Relaxed structures from a DFT study of one Pt atom on free-standing graphene with a single C vacancy, at 6% biaxial tension

They can include metastable forms and reference structures, such as a clean host or a free molecule. Learned potentials proposed many of the starting structures, and made any amorphous part.

A slab (C71Pt), relaxed in r2SCAN+rVV10:
72
Lattice="15.6122 0 0 -7.8061 13.5206 0 0 0 14" pbc="T T F"
C 7.805 0 6.565
C 2.635 1.522 6.597
C 5.222 1.504 6.573
C 7.805 1.502 6.568
C 10.387 1.504 6.572
C 12.975 1.522 6.595
C -1.332 2.345 6.609
C 1.329 2.345 6.61
C 3.913 2.26 6.58
C 6.509 2.256 6.57
C 9.101 2.257 6.569
C 11.697 2.26 6.58
C -1.324 3.825 6.576
C 1.322 3.825 6.577
C 3.913 3.772 6.573
C 6.508 3.758 6.57
C 9.101 3.758 6.57
C 11.697 3.772 6.572
C -2.621 4.543 6.568
C 2.618 4.543 6.568
C 5.207 4.51 6.57
C 7.805 4.507 6.57
C 10.402 4.51 6.569
C -0.001 4.554 6.574
C -2.609 6.027 6.565
C -0.001 6.036 6.566
C 2.606 6.027 6.565
C 5.203 6.009 6.568
C 7.805 6.004 6.57
C 10.407 6.009 6.568
C -3.904 6.761 6.565
C -1.303 6.775 6.565
C 1.301 6.775 6.565
C 3.901 6.761 6.566
C 6.503 6.755 6.57
C 9.106 6.755 6.57
C -3.891 8.249 6.565
C 3.889 8.249 6.565
C 6.496 8.245 6.573
C 9.114 8.245 6.572
C -1.298 8.265 6.565
C 1.296 8.265 6.565
C -5.184 8.981 6.568
C -2.592 9.006 6.565
C -0.001 9.014 6.565
C 2.589 9.006 6.565
C 5.181 8.981 6.568
C 7.805 9.001 6.58
C -5.156 10.463 6.576
C -2.58 10.503 6.566
C -0.001 10.512 6.565
C 2.578 10.503 6.566
C 5.154 10.462 6.577
C 7.805 10.476 6.597
C -6.442 11.196 6.61
C -3.864 11.244 6.574
C 3.862 11.244 6.574
C 6.439 11.196 6.61
C -1.29 11.261 6.565
C 1.287 11.261 6.565
C -3.833 12.754 6.576
C -1.284 12.765 6.565
C 1.282 12.765 6.565
C 3.831 12.754 6.576
C -5.112 13.501 6.61
C -2.564 13.519 6.568
C 2.561 13.518 6.568
C 5.109 13.501 6.609
C -0.001 1.773 6.687
C -6.272 12.634 6.69
C 6.27 12.634 6.687
Pt 15.61 0.001 7.435
